Relaxed structures from a DFT study of these cases:
- trimethylgallium adsorbed on a full inhibitor layer of (dimethylamino)trimethylsilane (bound by SiMe3(NMe2) + H* → SiC3H9* + C2H7N; 2.7 per nm²) on amorphous Al2O3 with 7.2 OH per nm²
- the reaction O-H* + GaMe3 → O-GaMe2* + CH4 (GaMe3 = trimethylgallium) at a full inhibitor layer of (dimethylamino)trimethylsilane (bound by SiMe3(NMe2) + H* → SiC3H9* + C2H7N; 2.7 per nm²) on amorphous Al2O3 with 7.2 OH per nm²
- the reaction O-[C3H9Si]* + GaMe3 → O-GaMe2* + [C3H9Si]Me (GaMe3 = trimethylgallium) at a full inhibitor layer of (dimethylamino)trimethylsilane (bound by SiMe3(NMe2) + H* → SiC3H9* + C2H7N; 2.7 per nm²) on amorphous Al2O3 with 7.2 OH per nm²
- trimethylgallium adsorbed on a full inhibitor layer of (dimethylamino)trimethylsilane (bound by SiMe3(NMe2) + H* → SiC3H9* + C2H7N; 2.7 per nm²), less one molecule per cell, on amorphous Al2O3 with 7.2 OH per nm²
- the reaction O-H* + GaMe3 → O-GaMe2* + CH4 (GaMe3 = trimethylgallium) at a full inhibitor layer of (dimethylamino)trimethylsilane (bound by SiMe3(NMe2) + H* → SiC3H9* + C2H7N; 2.7 per nm²), less one molecule per cell, on amorphous Al2O3 with 7.2 OH per nm²
- the reaction O-[C3H9Si]* + GaMe3 → O-GaMe2* + [C3H9Si]Me (GaMe3 = trimethylgallium) at a full inhibitor layer of (dimethylamino)trimethylsilane (bound by SiMe3(NMe2) + H* → SiC3H9* + C2H7N; 2.7 per nm²), less one molecule per cell, on amorphous Al2O3 with 7.2 OH per nm²

They can include metastable forms and reference structures, such as a clean host or a free molecule. Learned potentials proposed many of the starting structures, and made any amorphous part.

A slab (Al36C12GaH47O61Si3), relaxed in r2SCAN+rVV10 with the first 52 atoms held:
160
Lattice="10.3634 0 0 -0.0736 10.699 0 0 0 30" pbc="T T F"
H 0.559 4.656 6
H 9.607 0.713 6.199
H 5.632 10.403 6.731
O 0.467 5.129 6.829
O 9.748 10.666 6.761
H 9.216 6.821 7.071
O 5.081 10.394 7.52
H 5.85 3.325 7.611
H 1.074 0.032 7.696
O 8.667 6.339 7.703
O 9.895 2.857 7.856
O 7.309 9.059 7.923
O 7.394 1.112 8.008
O 5.21 2.731 8.013
O 2.407 3.369 8.13
Al 9.449 4.684 8.081
Al 1.776 5.05 8.104
O 2.843 6.349 8.106
Al 8.641 10.293 8.097
O 1.708 0.529 8.281
Al 1.059 2.227 8.485
Al 5.694 1.061 8.626
O 7.882 4.029 8.639
O 9.609 8.793 8.656
Al 8.473 2.212 8.85
Al 5.698 9.097 8.78
Al 8.071 7.672 8.858
O 3.776 9.044 9.201
Al 3.864 3.176 9.336
O 0.419 4.942 9.326
O 9.387 0.712 9.424
Al 3.141 7.388 9.432
O 4.031 1.361 9.509
O 6.329 7.542 9.528
Al 2.936 10.63 9.5
O 5.972 10.427 9.972
Al 6.879 4.149 10.114
O 0.801 2.328 10.245
O 5.134 4.168 10.174
Al 10.305 8.272 10.16
O 1.593 7.613 10.329
O 9.011 7.104 10.36
O 7.605 2.534 10.503
O 2.728 4.054 10.619
Al 0.226 0.58 10.739
O 4.096 6.629 10.674
Al 0.954 4.024 10.781
O 1.936 10.629 10.955
O 7.274 5.504 11.122
Al 5.875 6.843 11.183
O 9.971 9.604 11.252
Al 4.009 4.947 11.604
Al 5.877 10.122 11.642
Al 8.89 5.927 11.701
O 10.062 4.553 11.951
Al 8.006 1.815 12.092
Al 1.996 7.28 12.084
O 9.726 1.308 12.207
O 6.37 8.454 12.193
O 4.38 10.538 12.51
O 6.87 0.554 12.585
O 2.473 5.648 12.561
O 5.239 5.969 12.613
O 0.288 7.448 12.676
Al 2.543 10.391 12.694
O 4.495 3.597 12.807
Al 10.094 9.147 12.901
O 2.752 8.528 13.081
O 7.607 3.117 13.177
O 2.297 1.436 13.303
O 8.625 5.941 13.505
O 0.888 10.235 13.531
Al 0.37 1.221 13.726
Al 3.503 2.548 13.791
Al 6.014 3.336 13.812
Al 9.699 4.351 13.823
Al 7.077 8.522 13.87
Al 5.355 0.232 14.044
O 8.825 8.62 13.965
Al 2.257 5.394 14.297
Al 5.149 6.146 14.315
O 0.213 2.89 14.361
Al 9.963 7.056 14.445
O 5.05 1.909 14.502
O 0.554 5.525 14.529
H 1.608 3.337 14.826
O 2.573 3.708 14.793
O 6.503 7.154 14.79
O 6.615 9.991 14.796
O 6.043 4.724 14.925
O 3.509 6.539 14.856
O 3.867 9.994 14.924
O 9.432 0.84 14.963
Al 2.86 8.319 14.957
Al 7.653 5.637 15.093
O 1.011 8.033 15.202
O 8.65 4.175 15.346
Al 8.016 10.686 15.701
Al 9.23 2.527 15.768
O 8.864 6.768 15.94
H 3.849 10.149 15.881
H 0.911 8.148 16.157
O 7.598 1.646 16.255
H 8.552 7.605 16.335
O 3.043 8.415 16.715
H 6.93 1.952 16.881
O 8.408 9.522 16.914
H 0.681 5.613 17.066
O 10.147 2.584 17.226
H 2.159 4.643 17.23
H 5.795 6.866 17.157
H 0.657 0.42 17.506
H 5.822 9.741 17.522
H 4.7 2.555 17.643
H 4.466 5.787 17.631
H 1.222 9.465 17.626
C 1.27 5.006 17.756
C 5.026 6.682 17.914
Si 3.931 8.197 18.057
C 0.576 10.203 18.103
H 6.037 3.56 18.225
H 4.44 10.614 18.237
C 5.032 9.693 18.278
Si 0.261 3.575 18.415
Si 9.182 9.65 18.368
H 6.054 1.787 18.5
C 5.429 2.682 18.45
H 1.613 5.644 18.574
H 9.643 7.217 18.585
H 8.495 4.813 18.672
H 5.535 6.472 18.858
H 8.499 1.215 18.962
H 2.214 2.205 19.047
H 1.035 10.441 19.065
C 9.119 7.972 19.178
C 9.146 4.248 19.346
H 8.088 7.63 19.307
H 5.517 9.677 19.257
C 8.439 0.239 19.448
H 1.957 7.497 19.443
C 1.378 2.646 19.604
C 2.865 8.084 19.592
H 7.392 0.022 19.662
H 8.555 3.444 19.793
H 2.556 9.078 19.919
H 0.875 1.83 20.126
H 9.45 4.926 20.148
Ga 4.549 2.861 20.217
H 3.634 5.244 20.167
H 9.588 7.996 20.166
H 8.966 0.317 20.404
H 1.771 3.334 20.357
H 3.428 7.629 20.411
H 3.843 0.447 20.707
C 4.175 4.655 20.908
H 5.117 5.176 21.105
C 4.317 1.238 21.289
H 5.298 0.862 21.597
H 3.597 4.634 21.833
H 3.724 1.415 22.186

A slab (Al36C12GaH47O61Si3), relaxed in r2SCAN+rVV10 with the first 52 atoms held:
160
Lattice="10.3634 0 0 -0.0736 10.699 0 0 0 30" pbc="T T F"
H 0.559 4.656 6
H 9.607 0.713 6.199
H 5.632 10.403 6.731
O 0.467 5.129 6.829
O 9.748 10.666 6.761
H 9.216 6.821 7.071
O 5.081 10.394 7.52
H 5.85 3.325 7.611
H 1.074 0.032 7.696
O 8.667 6.339 7.703
O 9.895 2.857 7.856
O 7.309 9.059 7.923
O 7.394 1.112 8.008
O 5.21 2.731 8.013
O 2.407 3.369 8.13
Al 9.449 4.684 8.081
Al 1.776 5.05 8.104
O 2.843 6.349 8.106
Al 8.641 10.293 8.097
O 1.708 0.529 8.281
Al 1.059 2.227 8.485
Al 5.694 1.061 8.626
O 7.882 4.029 8.639
O 9.609 8.793 8.656
Al 8.473 2.212 8.85
Al 5.698 9.097 8.78
Al 8.071 7.672 8.858
O 3.776 9.044 9.201
Al 3.864 3.176 9.336
O 0.419 4.942 9.326
O 9.387 0.712 9.424
Al 3.141 7.388 9.432
O 4.031 1.361 9.509
O 6.329 7.542 9.528
Al 2.936 10.63 9.5
O 5.972 10.427 9.972
Al 6.879 4.149 10.114
O 0.801 2.328 10.245
O 5.134 4.168 10.174
Al 10.305 8.272 10.16
O 1.593 7.613 10.329
O 9.011 7.104 10.36
O 7.605 2.534 10.503
O 2.728 4.054 10.619
Al 0.226 0.58 10.739
O 4.096 6.629 10.674
Al 0.954 4.024 10.781
O 1.936 10.629 10.955
O 7.274 5.504 11.122
Al 5.875 6.843 11.183
O 9.971 9.604 11.252
Al 4.009 4.947 11.604
Al 5.879 10.121 11.639
Al 8.891 5.924 11.7
O 10.063 4.55 11.952
Al 8.006 1.816 12.093
Al 1.998 7.28 12.084
O 9.725 1.307 12.209
O 6.37 8.455 12.189
O 4.383 10.544 12.496
O 6.87 0.553 12.588
O 2.475 5.65 12.566
O 5.239 5.968 12.612
O 0.29 7.449 12.677
Al 2.548 10.397 12.7
O 4.489 3.6 12.81
Al 10.097 9.148 12.901
O 2.755 8.529 13.078
O 7.603 3.117 13.177
O 2.295 1.444 13.305
O 8.627 5.937 13.504
O 0.891 10.236 13.535
Al 0.369 1.222 13.729
Al 3.5 2.554 13.8
Al 6.011 3.345 13.81
Al 9.697 4.348 13.826
Al 7.077 8.524 13.865
Al 5.36 0.242 14.03
O 8.824 8.624 13.96
Al 2.257 5.402 14.303
Al 5.146 6.153 14.314
O 0.208 2.888 14.369
Al 9.963 7.054 14.443
O 5.054 1.914 14.503
O 0.552 5.521 14.532
H 1.614 3.344 14.845
O 2.574 3.716 14.805
O 6.505 7.154 14.778
O 6.604 9.989 14.798
O 6.039 4.73 14.924
O 3.51 6.549 14.863
O 3.833 10.034 14.891
O 9.428 0.837 14.968
Al 2.857 8.331 14.954
Al 7.651 5.64 15.089
O 1.011 8.024 15.203
O 8.64 4.169 15.349
Al 8.02 10.666 15.701
Al 9.233 2.523 15.775
H 3.758 10.269 15.827
O 8.862 6.765 15.932
H 0.933 8.096 16.164
O 7.607 1.621 16.287
H 8.556 7.604 16.329
O 3.025 8.444 16.707
H 6.918 1.949 16.872
O 8.424 9.472 16.88
H 0.532 5.579 17.061
H 6.167 8.04 17.129
O 10.146 2.59 17.236
H 2.078 4.763 17.359
H 5.187 0.024 17.538
H 6.319 3.854 17.628
H 1.152 9.625 17.577
H 0.533 0.551 17.721
H 5.341 6.575 17.707
C 1.13 5.064 17.816
C 5.526 7.635 17.913
H 4.613 3.961 18.005
Si 3.926 8.587 18.049
H 3.538 0.344 18.123
H 5.409 2.396 18.126
C 0.501 10.26 18.181
C 5.544 3.468 18.297
C 4.348 10.411 18.261
Si 9.151 9.56 18.362
Si 0.21 3.568 18.456
H 9.874 7.181 18.476
H 1.358 5.769 18.618
H 8.377 4.702 18.718
H 6.073 7.692 18.857
H 8.072 0.947 19.028
H 8.261 7.377 19.149
C 9.246 7.841 19.078
H 2.209 2.273 19.164
H 0.981 10.37 19.157
H 4.75 10.635 19.252
C 9.026 4.119 19.377
C 8.124 10.654 19.472
H 3.017 6.871 19.574
C 3.009 7.963 19.554
H 1.969 8.289 19.577
H 7.131 10.226 19.63
C 1.328 2.683 19.666
H 8.489 3.226 19.72
H 9.672 7.872 20.085
H 0.823 1.859 20.176
Ga 5.987 3.815 20.191
H 9.256 4.735 20.25
H 1.676 3.383 20.431
H 8.661 0.09 20.453
H 3.492 8.309 20.472
H 5.137 6.201 20.625
H 6.894 6.179 20.562
C 6.02 5.634 20.924
H 6.295 1.353 20.964
C 6.136 2.316 21.446
H 5.201 2.262 22.013
H 6.066 5.612 22.014
H 6.936 2.482 22.171

A slab (Al36C9H38O61Si3), relaxed in r2SCAN+rVV10 with the first 52 atoms held:
147
Lattice="10.3634 0 0 -0.0736 10.699 0 0 0 27.5" pbc="T T F"
H 0.559 4.656 6
H 9.607 0.713 6.199
H 5.632 10.403 6.731
O 0.467 5.129 6.829
O 9.748 10.666 6.761
H 9.216 6.821 7.071
O 5.081 10.394 7.52
H 5.85 3.325 7.611
H 1.074 0.032 7.696
O 8.667 6.339 7.703
O 9.895 2.857 7.856
O 7.309 9.059 7.923
O 7.394 1.112 8.008
O 5.21 2.731 8.013
O 2.407 3.369 8.13
Al 9.449 4.684 8.081
Al 1.776 5.05 8.104
O 2.843 6.349 8.106
Al 8.641 10.293 8.097
O 1.708 0.529 8.281
Al 1.059 2.227 8.485
Al 5.694 1.061 8.626
O 7.882 4.029 8.639
O 9.609 8.793 8.656
Al 8.473 2.212 8.85
Al 5.698 9.097 8.78
Al 8.071 7.672 8.858
O 3.776 9.044 9.201
Al 3.864 3.176 9.336
O 0.419 4.942 9.326
O 9.387 0.712 9.424
Al 3.141 7.388 9.432
O 4.031 1.361 9.509
O 6.329 7.542 9.528
Al 2.936 10.63 9.5
O 5.972 10.427 9.972
Al 6.879 4.149 10.114
O 0.801 2.328 10.245
O 5.134 4.168 10.174
Al 10.305 8.272 10.16
O 1.593 7.613 10.329
O 9.011 7.104 10.36
O 7.605 2.534 10.503
O 2.728 4.054 10.619
Al 0.226 0.58 10.739
O 4.096 6.629 10.674
Al 0.954 4.024 10.781
O 1.936 10.629 10.955
O 7.274 5.504 11.122
Al 5.875 6.843 11.183
O 9.971 9.604 11.252
Al 4.009 4.947 11.604
Al 5.877 10.12 11.641
Al 8.89 5.926 11.701
O 10.066 4.554 11.953
Al 8.004 1.814 12.093
Al 1.998 7.281 12.085
O 9.725 1.309 12.204
O 6.373 8.455 12.193
O 4.381 10.542 12.504
O 6.868 0.551 12.588
O 2.475 5.651 12.564
O 5.241 5.97 12.614
O 0.292 7.452 12.681
Al 2.546 10.395 12.694
O 4.492 3.6 12.807
Al 10.096 9.15 12.902
O 2.754 8.531 13.079
O 7.601 3.115 13.175
O 2.296 1.441 13.3
O 8.63 5.943 13.505
O 0.89 10.239 13.534
Al 0.372 1.226 13.721
Al 3.503 2.55 13.792
Al 6.012 3.341 13.811
Al 9.709 4.355 13.825
Al 7.08 8.524 13.87
Al 5.364 0.237 14.037
O 8.828 8.626 13.969
Al 2.263 5.398 14.301
Al 5.151 6.149 14.316
O 0.216 2.891 14.361
Al 9.969 7.059 14.449
O 5.052 1.912 14.5
O 0.56 5.527 14.536
H 1.62 3.342 14.841
O 2.58 3.713 14.799
O 6.508 7.155 14.789
O 6.616 9.991 14.801
O 9.419 0.847 14.949
O 6.044 4.726 14.926
O 3.513 6.545 14.86
O 3.867 10.006 14.912
Al 2.865 8.327 14.955
Al 7.656 5.638 15.091
O 1.018 8.035 15.207
O 8.65 4.172 15.34
Al 8.026 10.672 15.7
Al 9.236 2.526 15.764
O 8.869 6.767 15.939
H 3.84 10.167 15.868
H 0.925 8.139 16.164
O 7.601 1.628 16.282
H 8.561 7.601 16.342
O 3.054 8.436 16.71
O 8.428 9.517 16.915
H 7.021 1.878 17.004
H 0.74 5.602 17.091
O 10.143 2.581 17.224
H 5.864 6.984 17.202
H 2.152 4.562 17.364
H 0.659 0.464 17.547
H 4.549 5.872 17.638
H 1.232 9.511 17.631
H 5.774 9.862 17.581
C 1.253 4.98 17.828
C 5.082 6.778 17.938
Si 3.928 8.25 18.066
C 0.583 10.235 18.124
H 8.379 4.897 18.329
C 4.968 9.79 18.317
H 4.35 10.693 18.268
Si 0.131 3.608 18.432
Si 9.195 9.661 18.374
H 9.668 7.232 18.592
H 1.576 5.614 18.656
H 5.572 6.576 18.894
H 8.501 1.222 18.98
C 8.911 4.345 19.111
H 1.037 10.459 19.092
C 9.146 7.985 19.187
H 1.881 7.583 19.333
H 8.118 7.637 19.324
H 5.432 9.775 19.306
C 8.417 0.236 19.443
H 1.94 2.233 19.428
H 8.244 3.567 19.492
H 7.363 0.02 19.613
C 2.832 8.061 19.574
C 1.028 2.705 19.802
H 9.101 5.044 19.929
H 2.603 9.031 20.018
H 0.409 1.925 20.249
H 9.622 8.014 20.171
H 3.327 7.457 20.338
H 8.907 0.296 20.419
H 1.314 3.401 20.595

A slab (Al36C9H38O61Si3), relaxed in r2SCAN+rVV10 with the first 52 atoms held:
147
Lattice="10.3634 0 0 -0.0736 10.699 0 0 0 27.5" pbc="T T F"
H 0.559 4.656 6
H 9.607 0.713 6.199
H 5.632 10.403 6.731
O 0.467 5.129 6.829
O 9.748 10.666 6.761
H 9.216 6.821 7.071
O 5.081 10.394 7.52
H 5.85 3.325 7.611
H 1.074 0.032 7.696
O 8.667 6.339 7.703
O 9.895 2.857 7.856
O 7.309 9.059 7.923
O 7.394 1.112 8.008
O 5.21 2.731 8.013
O 2.407 3.369 8.13
Al 9.449 4.684 8.081
Al 1.776 5.05 8.104
O 2.843 6.349 8.106
Al 8.641 10.293 8.097
O 1.708 0.529 8.281
Al 1.059 2.227 8.485
Al 5.694 1.061 8.626
O 7.882 4.029 8.639
O 9.609 8.793 8.656
Al 8.473 2.212 8.85
Al 5.698 9.097 8.78
Al 8.071 7.672 8.858
O 3.776 9.044 9.201
Al 3.864 3.176 9.336
O 0.419 4.942 9.326
O 9.387 0.712 9.424
Al 3.141 7.388 9.432
O 4.031 1.361 9.509
O 6.329 7.542 9.528
Al 2.936 10.63 9.5
O 5.972 10.427 9.972
Al 6.879 4.149 10.114
O 0.801 2.328 10.245
O 5.134 4.168 10.174
Al 10.305 8.272 10.16
O 1.593 7.613 10.329
O 9.011 7.104 10.36
O 7.605 2.534 10.503
O 2.728 4.054 10.619
Al 0.226 0.58 10.739
O 4.096 6.629 10.674
Al 0.954 4.024 10.781
O 1.936 10.629 10.955
O 7.274 5.504 11.122
Al 5.875 6.843 11.183
O 9.971 9.604 11.252
Al 4.009 4.947 11.604
Al 5.877 10.123 11.642
Al 8.889 5.925 11.7
O 10.06 4.55 11.949
Al 8.006 1.816 12.093
Al 1.998 7.282 12.085
O 9.725 1.305 12.208
O 6.371 8.458 12.193
O 4.381 10.54 12.509
O 6.868 0.555 12.587
O 2.473 5.65 12.559
O 5.24 5.966 12.611
O 0.29 7.452 12.68
Al 2.545 10.392 12.698
O 4.494 3.597 12.806
Al 10.094 9.149 12.901
O 2.755 8.529 13.084
O 7.606 3.119 13.175
O 2.298 1.436 13.306
O 8.626 5.938 13.504
O 0.889 10.234 13.536
Al 0.37 1.22 13.726
Al 3.503 2.549 13.794
Al 6.014 3.341 13.809
Al 9.696 4.347 13.82
Al 7.08 8.529 13.87
Al 5.359 0.236 14.044
O 8.828 8.626 13.969
Al 2.255 5.396 14.294
Al 5.151 6.148 14.312
O 0.218 2.89 14.355
Al 9.969 7.054 14.444
O 5.055 1.912 14.504
O 0.552 5.52 14.524
H 1.606 3.339 14.815
O 2.571 3.712 14.792
O 6.506 7.155 14.778
O 6.619 10 14.804
O 6.043 4.726 14.926
O 3.512 6.537 14.854
O 3.86 10.005 14.921
O 9.427 0.847 14.966
Al 2.865 8.319 14.962
Al 7.654 5.636 15.093
O 1.022 8.018 15.215
O 8.651 4.168 15.348
Al 8.03 10.674 15.716
Al 9.264 2.534 15.79
O 8.862 6.772 15.931
H 3.827 10.194 15.871
H 0.953 8.042 16.18
O 7.641 1.629 16.332
H 8.556 7.608 16.332
O 3.057 8.394 16.72
O 8.396 9.495 16.923
H 7.039 1.881 17.035
H 1.956 5.341 17.142
O 10.223 2.601 17.213
H 0.196 5.555 17.156
H 6.148 7.401 17.218
H 2.946 2.531 17.328
H 4.955 6.118 17.52
H 0.609 0.379 17.582
H 5.609 10.176 17.553
C 1.048 5.199 17.738
H 1.175 9.433 17.726
C 5.357 7.066 17.891
Si 3.995 8.345 18.043
H 4.108 0.142 18.057
Si 0.813 3.409 18.249
C 4.767 10.048 18.242
C 0.518 10.171 18.19
C 2.512 2.62 18.329
Si 9.12 9.611 18.406
H 1.146 5.837 18.619
H 9.501 7.162 18.605
H 2.482 1.626 18.778
H 3.19 3.238 18.925
H 5.805 6.869 18.869
H 8.423 1.18 19.039
C 9.033 7.936 19.218
H 0.955 10.424 19.161
H 5.15 10.208 19.252
H 7.999 7.636 19.4
C 8.331 0.181 19.471
H 2.793 6.845 19.599
C 3.035 7.91 19.587
H 7.201 10.657 19.619
H 2.106 8.469 19.696
C 0.052 3.379 19.957
H 9.431 3.855 19.959
H 9.55 7.947 20.182
H 10.291 2.357 20.321
H 8.8 0.215 20.459
H 3.652 8.109 20.468
H 0.679 3.915 20.674

A slab (Al36C12GaH47O61Si3), relaxed in r2SCAN+rVV10 with the first 52 atoms held:
160
Lattice="10.3634 0 0 -0.0736 10.699 0 0 0 30" pbc="T T F"
H 0.559 4.656 6
H 9.607 0.713 6.199
H 5.632 10.403 6.731
O 0.467 5.129 6.829
O 9.748 10.666 6.761
H 9.216 6.821 7.071
O 5.081 10.394 7.52
H 5.85 3.325 7.611
H 1.074 0.032 7.696
O 8.667 6.339 7.703
O 9.895 2.857 7.856
O 7.309 9.059 7.923
O 7.394 1.112 8.008
O 5.21 2.731 8.013
O 2.407 3.369 8.13
Al 9.449 4.684 8.081
Al 1.776 5.05 8.104
O 2.843 6.349 8.106
Al 8.641 10.293 8.097
O 1.708 0.529 8.281
Al 1.059 2.227 8.485
Al 5.694 1.061 8.626
O 7.882 4.029 8.639
O 9.609 8.793 8.656
Al 8.473 2.212 8.85
Al 5.698 9.097 8.78
Al 8.071 7.672 8.858
O 3.776 9.044 9.201
Al 3.864 3.176 9.336
O 0.419 4.942 9.326
O 9.387 0.712 9.424
Al 3.141 7.388 9.432
O 4.031 1.361 9.509
O 6.329 7.542 9.528
Al 2.936 10.63 9.5
O 5.972 10.427 9.972
Al 6.879 4.149 10.114
O 0.801 2.328 10.245
O 5.134 4.168 10.174
Al 10.305 8.272 10.16
O 1.593 7.613 10.329
O 9.011 7.104 10.36
O 7.605 2.534 10.503
O 2.728 4.054 10.619
Al 0.226 0.58 10.739
O 4.096 6.629 10.674
Al 0.954 4.024 10.781
O 1.936 10.629 10.955
O 7.274 5.504 11.122
Al 5.875 6.843 11.183
O 9.971 9.604 11.252
Al 4.009 4.947 11.604
Al 5.867 10.113 11.641
Al 8.894 5.923 11.7
O 10.063 4.533 11.955
Al 7.997 1.8 12.089
Al 2.001 7.284 12.077
O 9.724 1.307 12.22
O 6.36 8.461 12.214
O 4.381 10.559 12.506
O 6.869 0.534 12.592
O 2.483 5.659 12.564
O 5.233 5.971 12.613
O 0.287 7.431 12.655
Al 2.549 10.398 12.693
O 4.489 3.588 12.785
Al 10.098 9.134 12.899
O 2.747 8.537 13.072
O 7.587 3.092 13.174
O 2.284 1.437 13.312
O 8.619 5.915 13.493
O 0.89 10.225 13.537
Al 0.359 1.199 13.744
Al 3.504 2.542 13.777
Al 5.998 3.348 13.799
Al 9.698 4.329 13.821
Al 7.083 8.56 13.902
O 8.829 8.588 13.942
Al 5.393 0.247 14.041
Al 2.258 5.418 14.296
Al 5.14 6.182 14.311
O 0.206 2.86 14.424
Al 9.943 7.034 14.416
O 5.052 1.918 14.496
O 0.55 5.506 14.517
H 1.629 3.346 14.814
O 2.582 3.725 14.764
O 6.5 7.171 14.794
O 6.015 4.739 14.902
O 3.499 6.579 14.876
O 3.889 9.993 14.9
O 6.649 10.037 14.852
O 9.423 0.798 14.999
Al 2.827 8.356 14.954
Al 7.634 5.619 15.086
O 0.983 8.016 15.168
O 8.622 4.136 15.301
Al 9.177 2.487 15.745
H 3.839 10.211 15.843
Al 8.085 0.009 15.874
O 8.857 6.736 15.9
H 0.881 8.168 16.118
H 8.545 7.576 16.288
H 1.862 1.351 16.554
O 7.723 1.616 16.586
O 2.888 8.548 16.723
H 0.832 5.308 16.876
O 8.391 9.374 16.942
H 3.185 2.361 17.165
H 2.529 4.871 17.173
H 5.847 7.239 17.224
H 6.402 4.423 17.341
C 2.241 1.883 17.434
O 9.878 2.752 17.392
H 4.422 0.261 17.621
C 1.522 4.865 17.597
H 4.491 6.161 17.591
H 5.833 9.993 17.58
H 8.032 5.067 17.665
C 5.028 7.054 17.924
C 7.244 4.408 18.035
H 0.365 7.346 17.953
Si 3.867 8.515 18.022
Si 0.987 3.134 18.061
H 0.854 10.085 18.112
C 4.868 10.113 18.079
H 2.445 1.125 18.191
Ga 7.969 2.597 18.219
H 10.13 0.67 18.429
Si 9.016 9.112 18.446
H 1.535 5.509 18.478
H 9.213 6.601 18.458
C 9.865 7.46 18.609
C -0.005 10.368 18.727
H 5.011 2.54 18.893
H 5.469 6.819 18.894
H 6.897 4.799 18.993
H 5.07 10.412 19.11
H 4.014 3.882 19.483
H 10.246 7.416 19.635
H 7.056 8.204 19.607
C 2.914 8.364 19.621
H 2.332 7.441 19.655
C 4.569 2.993 19.777
C 7.697 9.075 19.763
H 2.232 9.197 19.792
H 7.066 9.956 19.797
H 0.325 10.403 19.768
C 0.795 3.091 19.916
C 7.957 1.756 19.984
H 8.694 0.979 20.157
H 6.966 1.348 20.186
H 3.898 2.278 20.248
H 0.002 3.781 20.22
H 0.553 2.104 20.308
H 1.716 3.432 20.394
H 5.355 3.272 20.475
H 3.623 8.338 20.453
H 8.126 2.56 20.705
H 8.171 8.963 20.743

A slab (Al36C11GaH43O61Si3), relaxed in r2SCAN+rVV10 with the first 52 atoms held:
155
Lattice="10.3634 0 0 -0.0736 10.699 0 0 0 30" pbc="T T F"
H 0.559 4.656 6
H 9.607 0.713 6.199
H 5.632 10.403 6.731
O 0.467 5.129 6.829
O 9.748 10.666 6.761
H 9.216 6.821 7.071
O 5.081 10.394 7.52
H 5.85 3.325 7.611
H 1.074 0.032 7.696
O 8.667 6.339 7.703
O 9.895 2.857 7.856
O 7.309 9.059 7.923
O 7.394 1.112 8.008
O 5.21 2.731 8.013
O 2.407 3.369 8.13
Al 9.449 4.684 8.081
Al 1.776 5.05 8.104
O 2.843 6.349 8.106
Al 8.641 10.293 8.097
O 1.708 0.529 8.281
Al 1.059 2.227 8.485
Al 5.694 1.061 8.626
O 7.882 4.029 8.639
O 9.609 8.793 8.656
Al 8.473 2.212 8.85
Al 5.698 9.097 8.78
Al 8.071 7.672 8.858
O 3.776 9.044 9.201
Al 3.864 3.176 9.336
O 0.419 4.942 9.326
O 9.387 0.712 9.424
Al 3.141 7.388 9.432
O 4.031 1.361 9.509
O 6.329 7.542 9.528
Al 2.936 10.63 9.5
O 5.972 10.427 9.972
Al 6.879 4.149 10.114
O 0.801 2.328 10.245
O 5.134 4.168 10.174
Al 10.305 8.272 10.16
O 1.593 7.613 10.329
O 9.011 7.104 10.36
O 7.605 2.534 10.503
O 2.728 4.054 10.619
Al 0.226 0.58 10.739
O 4.096 6.629 10.674
Al 0.954 4.024 10.781
O 1.936 10.629 10.955
O 7.274 5.504 11.122
Al 5.875 6.843 11.183
O 9.971 9.604 11.252
Al 4.009 4.947 11.604
Al 5.868 10.115 11.641
Al 8.894 5.922 11.699
O 10.062 4.531 11.954
Al 7.999 1.801 12.088
Al 2 7.283 12.077
O 9.725 1.309 12.22
O 6.36 8.461 12.213
O 4.381 10.557 12.507
O 6.869 0.536 12.591
O 2.482 5.658 12.563
O 5.232 5.971 12.613
O 0.285 7.428 12.654
Al 2.548 10.398 12.693
O 4.491 3.586 12.783
Al 10.098 9.131 12.899
O 2.746 8.537 13.072
O 7.593 3.095 13.175
O 2.285 1.436 13.314
O 8.617 5.912 13.494
O 0.889 10.224 13.537
Al 0.358 1.198 13.744
Al 3.506 2.542 13.777
Al 6 3.348 13.796
Al 9.691 4.323 13.821
Al 7.083 8.559 13.9
O 8.828 8.586 13.942
Al 5.392 0.247 14.042
Al 2.255 5.418 14.296
Al 5.138 6.182 14.311
O 0.205 2.858 14.428
Al 9.941 7.03 14.416
O 5.055 1.918 14.495
O 0.546 5.502 14.514
H 1.628 3.346 14.811
O 2.582 3.726 14.761
O 6.499 7.171 14.792
O 6.649 10.037 14.849
O 6.014 4.739 14.899
O 3.497 6.579 14.875
O 3.886 9.994 14.9
O 9.422 0.797 14.999
Al 2.825 8.355 14.954
Al 7.633 5.617 15.086
O 0.98 8.011 15.167
O 8.618 4.132 15.309
Al 9.18 2.485 15.754
H 3.834 10.218 15.841
Al 8.087 0.002 15.874
O 8.855 6.731 15.903
H 0.88 8.162 16.118
H 8.544 7.573 16.29
H 1.951 1.421 16.48
O 7.736 1.602 16.602
O 2.883 8.546 16.722
H 0.838 5.315 16.854
O 8.388 9.363 16.936
H 3.235 2.386 17.227
H 2.535 4.901 17.178
H 5.853 7.27 17.194
H 6.315 4.308 17.326
C 2.271 1.905 17.41
O 9.885 2.76 17.402
H 4.406 0.271 17.634
C 1.521 4.88 17.584
H 4.524 6.168 17.587
H 5.817 10.008 17.561
H 7.873 5.073 17.712
C 5.049 7.072 17.906
Si 1.007 3.143 18.043
C 7.132 4.343 18.047
H 0.298 7.301 17.973
Si 3.868 8.516 18.017
H 2.416 1.109 18.14
H 0.856 10.059 18.078
C 4.86 10.12 18.075
Ga 7.972 2.584 18.231
H 10.151 0.66 18.408
Si 9.005 9.118 18.448
H 1.511 5.521 18.467
H 9.132 6.604 18.502
C 9.809 7.448 18.636
C 0.008 10.354 18.703
H 5.51 6.851 18.871
H 6.73 4.689 19.001
H 5.077 10.405 19.107
H 2.309 7.443 19.63
C 2.919 8.348 19.616
H 7.012 8.299 19.622
H 10.196 7.406 19.66
H 0.353 10.388 19.739
C 7.683 9.149 19.763
H 2.264 9.197 19.811
H 7.083 10.053 19.773
C 0.911 3.069 19.903
C 8.021 1.809 20.025
H 8.695 0.976 20.192
H 7.011 1.505 20.312
H 0.616 2.093 20.287
H 1.895 3.312 20.316
H 0.209 3.815 20.287
H 3.63 8.281 20.445
H 8.308 2.627 20.69
H 8.149 9.043 20.747
